Relaxed point defects in Ca3Rh2P2 (Pbcm)

Each is one defect in a periodic cell, named by the atoms that it adds and removes. Nearby atoms may have rearranged, and its site needn't be the most stable one. Unless it was free, the lattice is the bulk crystal's, which may come from another functional.

One Rh vacancy (Ca24P16Rh15), relaxed in r2SCAN:
55
Lattice="5.536 -7.7465 0 0 -15.4929 0 0 0 -12.9352" pbc="T T T"
P 5.013 -9.7 -12.842
Rh 4.848 -15.326 -11.802
Rh 4.861 -7.533 -11.809
Rh 0.746 -3.726 -11.817
Ca 3.554 -20.256 -11.609
Ca 2.085 -16.398 -11.577
Ca 3.401 -12.582 -11.578
Ca 2.1 -8.645 -11.585
Ca 4.84 -17.459 -9.685
P 3.637 -14.78 -9.685
Ca 0.789 -13.627 -9.656
P 1.978 -10.888 -9.656
Ca 4.817 -9.742 -9.702
P 3.662 -7.016 -9.708
Ca 0.763 -5.879 -9.726
P 1.949 -3.166 -9.716
Ca 3.499 -20.275 -7.836
Ca 2.086 -16.43 -7.822
Ca 3.513 -12.509 -7.835
Ca 2.09 -8.646 -7.823
Rh 4.816 -15.319 -7.57
Rh 0.735 -11.46 -7.57
Rh 4.818 -7.577 -7.582
Rh 0.758 -3.723 -7.582
P 5.072 -17.416 -6.464
P 5.074 -9.685 -6.488
P 0.465 -13.554 -6.448
P 0.483 -5.806 -6.449
Rh 4.798 -19.516 -5.351
Rh 0.726 -15.669 -5.361
Rh 4.802 -11.768 -5.348
Rh 0.733 -7.899 -5.343
Ca 3.464 -14.556 -5.102
Ca 2.04 -10.713 -5.088
Ca 3.467 -6.819 -5.093
Ca 2.046 -2.987 -5.089
P 1.892 -16.212 -3.259
P 3.656 -20.063 -3.22
Ca 4.753 -17.331 -3.24
Ca 0.731 -13.52 -3.238
P 3.606 -12.32 -3.214
Ca 4.749 -9.623 -3.231
P 1.897 -8.458 -3.218
Ca 0.721 -5.743 -3.193
Ca 1.912 -10.771 -1.357
Ca 3.504 -6.836 -1.374
Ca 3.403 -14.571 -1.344
Ca 2.085 -2.951 -1.345
Rh 0.657 -15.787 -1.154
Rh 4.847 -19.522 -1.081
Rh 4.733 -11.751 -1.055
Rh 0.725 -7.875 -1.109
P 4.845 -17.319 -0.161
P 0.604 -13.622 -0.102
P 0.463 -5.785 0
